Relaxed structures from a DFT study of the reaction NH3* + O* → NH2* + OH* on Rh(111) precovered with 9.9 O per nm²

They can include metastable forms and reference structures, such as a clean host or a free molecule. Learned potentials proposed many of the starting structures, and made any amorphous part.

A slab (O10Rh64), relaxed in rev-vdW-DF2 with the first 32 atoms held:
74
Lattice="10.7803 0 0 -5.3901 9.336 0 0 0 22.5" pbc="T T F"
Rh 0 1.556 6
Rh 2.695 1.556 6
Rh 5.39 1.556 6
Rh 8.085 1.556 6
Rh -1.347 3.89 6
Rh 1.347 3.89 6
Rh 4.043 3.89 6
Rh 6.738 3.89 6
Rh -2.695 6.224 6
Rh 0 6.224 6
Rh 2.695 6.224 6
Rh 5.39 6.224 6
Rh -4.043 8.558 6
Rh -1.348 8.558 6
Rh 1.348 8.558 6
Rh 4.043 8.558 6
Rh 1.347 0.778 8.2
Rh 4.043 0.778 8.2
Rh 6.738 0.778 8.2
Rh 9.433 0.778 8.2
Rh 0 3.112 8.2
Rh 2.695 3.112 8.2
Rh 5.39 3.112 8.2
Rh 8.085 3.112 8.2
Rh -1.347 5.446 8.2
Rh 1.347 5.446 8.2
Rh 4.043 5.446 8.2
Rh 6.738 5.446 8.2
Rh -2.695 7.78 8.2
Rh 0 7.78 8.2
Rh 2.695 7.78 8.2
Rh 5.39 7.78 8.2
Rh 2.701 0 10.368
Rh 5.398 0.002 10.381
Rh 1.359 2.336 10.365
Rh 4.048 2.338 10.386
Rh 6.724 2.339 10.387
Rh 9.422 2.335 10.358
Rh 0.008 4.663 10.366
Rh 2.697 4.674 10.383
Rh 5.375 4.66 10.368
Rh 8.07 4.654 10.354
Rh -1.351 6.999 10.381
Rh 1.346 7.003 10.393
Rh 4.042 6.991 10.376
Rh 6.738 6.989 10.373
Rh 2.689 9.332 10.351
Rh 5.381 9.326 10.352
Rh -0.062 1.538 12.501
Rh -4.092 8.593 12.507
Rh 2.596 1.515 12.624
Rh 8.135 1.609 12.565
Rh -1.373 3.801 12.57
Rh 1.291 3.832 12.611
Rh -2.708 6.258 12.617
Rh 5.423 6.293 12.646
Rh -1.437 8.546 12.606
Rh 4.11 8.607 12.561
Rh 6.76 3.914 12.666
Rh -0.03 6.195 12.684
Rh 2.707 6.255 12.748
Rh 5.369 1.544 12.793
Rh 4.014 3.868 12.837
Rh 1.383 8.599 12.765
O -1.408 5.303 13.814
O 1.3 5.369 13.849
O -0.106 7.787 13.843
O 3.874 0.696 13.878
O 6.91 0.883 13.885
O 2.516 3.002 13.895
O 5.475 3.13 13.92
O 4.103 5.534 13.89
O 6.766 5.534 13.867
O 2.878 7.899 13.874
